Relaxed structures from a DFT study of interstitial O in amorphous Ga-Zn oxide (Ga:Zn = 1:1)

They can include metastable forms and reference structures, such as a clean host or a free molecule. Learned potentials proposed many of the starting structures, and made any amorphous part.

A periodic cell (Ga36O91Zn36, charge -1, net moment 1 μB), relaxed in HSE06:
163
Lattice="12.613 0 0 0 12.613 0 0 0 12.613" pbc="T T T"
O 4.426 5.989 0.017
O 10.297 0.691 0.137
O 4.412 8.815 0.076
Zn 6.261 6.847 0.249
O 12.6 7.494 0.575
O 8.584 10.95 0.596
O 6.475 1.187 0.812
Zn 6.685 3.131 0.904
O 6.904 8.588 0.99
O 0.805 3.149 1.106
Zn 9.094 5.252 1.146
O 3.921 0.164 1.244
Zn 3.82 2.129 1.331
O 11.129 5.118 1.298
Zn 8.894 8.724 1.291
O 8.459 3.504 1.391
Zn 0.268 1.325 1.498
Zn 9.405 1.866 1.453
Ga 11.994 11.032 1.747
Ga 4.338 5.354 1.769
Ga 3.939 8.51 1.81
Ga 5.596 0.018 2.002
O 5.099 3.626 1.985
O 6.257 6.013 2.039
O 0.733 12.222 2.025
Zn 2.542 11.632 2.082
O 2.611 5.259 2.259
Ga 0.477 7.925 2.301
O 11.234 2.052 2.379
O 8.865 6.793 2.374
Ga 8.752 11.523 2.361
O 2.267 8.239 2.538
Ga 1.796 3.725 2.553
Ga 11.478 3.838 2.568
O 10.609 11.683 2.705
O 4.529 6.998 2.804
O 12.296 9.522 2.803
O 6.838 11.546 2.762
O 8.731 0.74 2.926
O 2.719 2.212 2.924
Zn 6.636 9.606 2.901
O 4.71 9.76 2.893
O 8.725 9.671 3.005
Ga 7.284 6.744 3.42
Zn 10.448 6.419 3.516
O 12.359 6.73 3.517
O 5.26 1.006 3.602
Zn 10.633 0.718 3.711
O 0.366 3.996 3.682
Zn 5.89 3.745 3.768
O 10.258 4.417 3.893
O 2.796 11.227 3.984
Zn 7.188 0.844 4.088
Zn 2.962 7.328 4.163
Ga 3.768 1.79 4.401
O 6.986 8.28 4.408
O 6.948 5.336 4.558
Ga 12.182 10.059 4.616
Ga 4.123 10.188 4.609
Zn 8.527 4.076 4.673
Ga 0.539 5.559 4.703
Ga 8.903 8.985 4.741
O 7.249 2.691 4.801
O 9.556 7.25 5.027
O 12.521 11.829 5.046
O 4.47 3.413 5.1
O 2.231 5.923 5.176
O 10.457 9.979 5.19
Zn 1.797 12.085 5.388
O 10.412 1.651 5.467
O 0.573 8.825 5.469
O 2.639 1.134 5.597
O 3.489 8.664 5.586
Zn 10.93 3.537 5.665
O 5.49 10.648 5.748
O 7.672 12.578 5.795
Zn 3.301 4.639 6.118
O 12.211 4.894 6.135
Zn 6.002 2.709 6.35
Zn 11.837 0.311 6.442
Zn 6.4 5.705 6.407
Zn 6.503 8.989 6.378
O 8.296 9.673 6.423
Ga 9.04 0.914 6.521
O 9.314 4.56 6.51
Ga 9.318 6.427 6.637
Ga 1.893 9.224 6.57
Ga 6.117 12.097 6.689
O 5.254 1.101 6.945
Ga 9.877 10.463 6.865
O 2.134 10.949 7.113
O 4.559 5.815 7.242
O 7.658 6.934 7.184
O 10.136 12.222 7.315
O 0.302 1.437 7.403
Zn 2.214 1.739 7.358
O 2.446 3.666 7.51
Zn 4.011 7.658 7.541
O 6.533 4.103 7.553
O 10.782 6.759 7.774
Ga 11.993 5.358 7.87
O 8.551 1.822 8.001
Zn 8.407 3.743 8.079
O 2.217 8.21 8.085
O 5.616 8.598 8.091
O 10.951 9.811 8.174
O 5.944 11.879 8.54
O 3.027 0.549 8.745
O 11.277 3.912 8.733
Ga 5.092 4.714 8.742
Ga 4.833 0.871 8.787
O 0.862 5.83 8.849
Ga 10.738 8.189 8.947
Ga 2.339 11.459 8.895
Zn 12.331 2.195 8.986
Zn 7.067 7.488 8.992
Ga 2.011 4.337 9.114
O 4.791 2.865 9.204
Zn 5.428 10.165 9.3
Zn 9.174 0.745 9.428
Zn 11.517 11.299 9.44
Ga 1.204 7.562 9.482
O 9.029 7.891 9.642
O 6.259 5.808 9.761
O 11.09 0.849 9.852
O 0.769 11.345 9.855
O 8.772 4.194 9.974
O 3.487 5.072 9.959
O 3.622 10.594 10.021
O 1.193 3.01 10.062
O 12.205 8.253 10.076
Ga 10.577 4.252 10.407
O 9.847 11.01 10.442
O 6.735 9.291 10.648
O 4.985 0.847 10.837
Zn 8.689 9.51 10.762
Ga 7.267 4.748 10.869
O 2.343 7.617 10.921
O 8.128 0.385 10.998
Ga 4.617 2.734 11.012
O 11.022 5.871 11.171
Zn 9.397 6.892 11.331
Ga 2.957 5.971 11.531
Zn 2.946 9.378 11.46
Ga 11.454 1.438 11.562
O 6.197 3.484 11.64
O 11.36 3.226 11.65
Ga 6.532 0.352 11.788
Zn 0.852 11.724 11.79
Ga 1.35 3.067 11.915
O 1.321 5.098 11.944
Zn 3.888 11.967 11.914
Zn 11.739 8.846 11.999
Ga 9.41 11.929 11.957
O 0.583 1.103 12.062
O 3.244 2.83 12.201
O 7.903 5.928 12.166
O 9.79 8.53 12.245
Ga 6.087 9.635 12.341
O 5.744 11.399 12.393
Ga 12.283 5.755 12.572
O 11.959 10.674 12.569
O 2.417 10.897 12.597

A periodic cell (Ga36O91Zn36, charge -2), relaxed in r2SCAN:
163
Lattice="12.613 0 0 0 12.613 0 0 0 12.613" pbc="T T T"
O 4.412 6.02 0.057
O 4.39 8.826 0.099
O 10.336 0.668 0.158
Zn 6.305 6.775 0.209
O 12.602 7.527 0.572
O 8.56 10.976 0.583
O 6.513 1.177 0.832
Zn 6.703 3.155 0.956
O 6.879 8.525 1.018
O 0.86 3.217 1.137
O 3.923 0.153 1.245
Zn 8.915 5.287 1.225
Zn 3.768 2.106 1.332
O 8.534 3.454 1.27
O 11.098 5.16 1.298
Zn 8.881 8.636 1.332
Zn 9.462 1.843 1.48
Zn 0.375 1.379 1.565
Ga 12.026 11.063 1.713
Ga 4.55 5.361 1.819
O 6.494 5.62 1.791
Ga 4.005 8.46 1.856
Ga 5.597 0.028 2.014
O 5.058 3.496 1.996
O 0.771 12.242 2.022
Zn 2.566 11.579 2.076
Ga 0.502 7.951 2.308
O 11.295 2.063 2.41
O 8.78 6.842 2.412
Ga 8.773 11.527 2.356
O 2.845 5.27 2.496
O 2.308 8.157 2.518
Ga 1.861 3.794 2.594
Ga 11.481 3.874 2.551
O 10.635 11.684 2.678
O 12.334 9.562 2.789
O 6.859 11.579 2.787
O 2.65 2.178 2.937
O 4.764 7.055 2.907
O 4.702 9.831 2.869
O 8.782 0.745 2.967
Zn 6.631 9.65 2.957
O 8.71 9.682 2.992
Ga 6.912 6.744 3.243
Zn 10.392 6.457 3.479
O 12.325 6.774 3.512
O 5.248 0.981 3.64
Zn 10.717 0.689 3.739
O 0.382 4.078 3.664
Zn 5.856 3.685 3.761
O 10.224 4.439 3.869
O 2.738 11.194 3.994
Zn 7.202 0.845 4.08
Zn 3.099 7.11 4.06
Ga 3.737 1.767 4.402
O 6.974 8.262 4.399
O 6.819 5.355 4.506
Zn 8.461 4.173 4.617
Ga 12.122 10.112 4.593
Ga 4.084 10.155 4.608
Ga 0.502 5.625 4.724
Ga 8.873 8.957 4.726
O 7.259 2.701 4.805
O 12.458 11.909 5.001
O 4.436 3.388 5.116
O 9.665 7.304 5.074
O 10.384 10.076 5.143
O 2.186 5.975 5.27
Zn 1.748 12.082 5.387
O 10.428 1.664 5.487
O 0.465 8.879 5.503
O 2.623 1.112 5.619
Zn 10.864 3.568 5.632
O 3.461 8.621 5.564
O 5.471 10.624 5.738
O 7.67 12.563 5.786
Zn 3.271 4.63 6.112
O 12.17 4.899 6.131
Zn 5.996 2.703 6.35
Zn 6.366 5.718 6.369
Zn 6.48 8.941 6.362
O 8.268 9.647 6.432
Zn 11.815 0.319 6.482
Ga 9.021 0.936 6.506
O 9.269 4.584 6.478
Ga 1.868 9.206 6.525
Ga 9.31 6.454 6.639
Ga 6.11 12.07 6.68
Ga 9.835 10.483 6.853
O 5.263 1.09 6.955
O 2.125 10.942 7.088
O 4.534 5.811 7.235
O 7.63 6.935 7.174
O 10.101 12.243 7.345
Zn 2.247 1.717 7.391
O 0.35 1.329 7.485
O 2.428 3.648 7.511
O 6.521 4.116 7.53
Zn 3.987 7.664 7.483
O 10.762 6.742 7.812
Ga 11.986 5.349 7.878
O 8.525 1.843 7.991
Zn 8.395 3.766 8.056
O 2.201 8.225 8.07
O 5.595 8.582 8.091
O 10.957 9.828 8.134
O 5.952 11.847 8.541
O 11.284 3.882 8.728
Ga 5.093 4.719 8.74
O 3.052 0.532 8.766
Ga 4.864 0.857 8.806
O 0.86 5.838 8.848
Ga 10.733 8.216 8.936
Ga 2.343 11.441 8.877
Zn 12.355 2.188 9.005
Zn 7.064 7.491 9
Ga 2.019 4.352 9.114
O 4.801 2.863 9.212
Zn 5.418 10.139 9.305
Zn 9.192 0.779 9.411
Zn 11.523 11.29 9.433
Ga 1.198 7.581 9.475
O 9.025 7.914 9.636
O 6.274 5.797 9.756
O 0.774 11.353 9.85
O 11.098 0.851 9.876
O 8.792 4.148 9.956
O 3.494 5.089 9.965
O 3.619 10.585 10.03
O 1.208 3.022 10.066
O 12.202 8.29 10.074
Ga 10.593 4.239 10.415
O 9.874 10.969 10.447
O 6.725 9.252 10.657
O 5.018 0.839 10.85
Zn 8.673 9.505 10.796
Ga 7.296 4.727 10.86
O 2.342 7.631 10.915
O 8.158 0.382 10.981
Ga 4.64 2.732 11.03
O 11.07 5.879 11.124
Zn 9.457 6.903 11.316
Ga 2.966 5.992 11.549
Zn 2.93 9.378 11.49
Ga 11.482 1.44 11.593
O 11.419 3.239 11.664
O 6.209 3.494 11.667
Ga 6.574 0.333 11.814
Zn 0.878 11.765 11.774
Ga 1.351 3.098 11.923
Ga 9.441 11.921 11.948
Zn 3.908 11.955 11.9
O 1.33 5.126 11.971
Zn 11.737 8.873 11.997
O 0.622 1.135 12.092
O 7.965 5.951 12.085
O 3.244 2.829 12.197
O 9.79 8.539 12.271
Ga 6.077 9.597 12.363
O 5.756 11.375 12.386
O 11.974 10.707 12.534
Ga 12.268 5.779 12.585
O 2.416 10.913 12.6

A periodic cell (Ga36O91Zn36, charge -2), relaxed in HSE06:
163
Lattice="12.613 0 0 0 12.613 0 0 0 12.613" pbc="T T T"
O 10.33 0.677 0.142
O 4.412 6.026 0.054
O 4.388 8.833 0.109
Zn 6.309 6.775 0.218
O 12.6 7.516 0.58
O 8.552 10.989 0.578
O 6.491 1.181 0.824
Zn 6.696 3.159 0.943
O 6.873 8.532 1.012
O 0.87 3.206 1.127
Zn 8.918 5.282 1.221
O 3.929 0.154 1.259
Zn 3.779 2.113 1.338
O 8.519 3.457 1.288
O 11.102 5.152 1.297
Zn 8.87 8.626 1.337
Zn 0.35 1.376 1.546
Zn 9.454 1.848 1.465
Ga 12.026 11.057 1.733
Ga 4.544 5.37 1.815
O 6.489 5.633 1.8
Ga 4.005 8.454 1.861
Ga 5.599 0.041 2.025
O 5.064 3.512 1.997
O 0.763 12.245 2.019
Zn 2.558 11.597 2.087
Ga 0.503 7.947 2.309
Ga 8.768 11.524 2.348
O 11.285 2.073 2.398
O 8.783 6.836 2.413
O 2.834 5.264 2.46
O 2.305 8.158 2.515
Ga 1.857 3.794 2.583
Ga 11.478 3.877 2.554
O 10.627 11.69 2.676
O 12.347 9.559 2.801
O 6.853 11.581 2.782
O 8.767 0.741 2.947
O 2.662 2.195 2.941
O 4.752 7.048 2.905
O 4.705 9.811 2.881
Zn 6.633 9.651 2.951
O 8.712 9.686 2.99
Ga 6.923 6.738 3.248
Zn 10.394 6.448 3.488
O 12.329 6.771 3.512
O 5.25 0.994 3.64
Zn 10.681 0.708 3.717
O 0.381 4.079 3.652
Zn 5.85 3.692 3.768
O 10.225 4.433 3.871
O 2.755 11.192 3.996
Zn 7.206 0.849 4.088
Zn 3.097 7.13 4.067
Ga 3.737 1.775 4.402
O 6.98 8.259 4.386
O 6.822 5.358 4.511
Zn 8.458 4.174 4.628
Ga 12.145 10.087 4.61
Ga 4.09 10.151 4.61
Ga 0.507 5.62 4.716
Ga 8.877 8.95 4.716
O 7.254 2.705 4.8
O 12.489 11.869 5.024
O 4.435 3.39 5.12
O 9.656 7.296 5.072
O 10.405 10.04 5.14
O 2.193 5.957 5.245
Zn 1.773 12.068 5.399
O 10.421 1.658 5.477
O 0.483 8.858 5.523
O 2.633 1.109 5.617
Zn 10.87 3.569 5.631
O 3.468 8.625 5.571
O 5.468 10.637 5.741
O 7.663 12.579 5.801
Zn 3.27 4.632 6.125
O 12.179 4.903 6.127
Zn 5.991 2.702 6.345
Zn 6.377 5.713 6.381
Zn 6.487 8.971 6.357
O 8.28 9.652 6.41
Zn 11.825 0.323 6.457
Ga 9.037 0.917 6.515
O 9.277 4.583 6.478
Ga 1.88 9.196 6.54
Ga 9.32 6.45 6.637
Ga 6.104 12.081 6.686
Ga 9.852 10.468 6.835
O 5.264 1.094 6.968
O 2.132 10.927 7.104
O 4.541 5.806 7.244
O 7.647 6.924 7.177
O 10.122 12.224 7.314
Zn 2.233 1.722 7.382
O 0.333 1.363 7.462
O 2.429 3.654 7.525
O 6.521 4.107 7.535
Zn 3.997 7.66 7.501
O 10.769 6.744 7.806
Ga 11.994 5.355 7.871
O 8.547 1.839 7.986
Zn 8.396 3.76 8.052
O 2.207 8.209 8.077
O 5.609 8.584 8.083
O 10.942 9.819 8.139
O 5.943 11.852 8.539
O 11.288 3.901 8.729
Ga 5.094 4.715 8.742
O 3.045 0.529 8.761
Ga 4.85 0.854 8.807
O 0.861 5.837 8.849
Ga 10.738 8.209 8.936
Ga 2.339 11.439 8.885
Zn 12.348 2.197 8.997
Zn 7.07 7.486 8.99
Ga 2.018 4.353 9.125
O 4.796 2.867 9.214
Zn 5.421 10.14 9.306
Zn 9.178 0.815 9.44
Zn 11.51 11.29 9.425
Ga 1.2 7.573 9.481
O 9.034 7.915 9.638
O 6.277 5.79 9.75
O 0.763 11.363 9.844
O 11.087 0.868 9.873
O 8.792 4.153 9.952
O 3.49 5.089 9.972
O 3.613 10.573 10.017
O 1.197 3.03 10.074
O 12.204 8.283 10.069
Ga 10.592 4.25 10.408
O 9.871 10.976 10.459
O 6.725 9.261 10.664
O 5.019 0.843 10.843
Zn 8.677 9.504 10.799
Ga 7.299 4.729 10.854
O 2.337 7.627 10.922
O 8.146 0.388 10.992
Ga 4.645 2.73 11.026
O 11.067 5.878 11.133
Zn 9.455 6.906 11.316
Zn 2.938 9.38 11.488
Ga 11.476 1.452 11.583
Ga 2.964 5.993 11.553
O 11.387 3.241 11.659
O 6.212 3.496 11.653
Ga 6.561 0.333 11.815
Zn 0.861 11.755 11.776
Ga 1.367 3.093 11.924
Ga 9.433 11.929 11.949
Zn 3.907 11.962 11.921
O 1.331 5.123 11.976
Zn 11.732 8.864 12.008
O 0.607 1.136 12.084
O 7.964 5.944 12.082
O 3.253 2.816 12.192
O 9.784 8.536 12.276
Ga 6.07 9.601 12.362
O 5.752 11.376 12.373
Ga 12.269 5.772 12.586
O 11.98 10.692 12.559
O 2.414 10.923 12.588
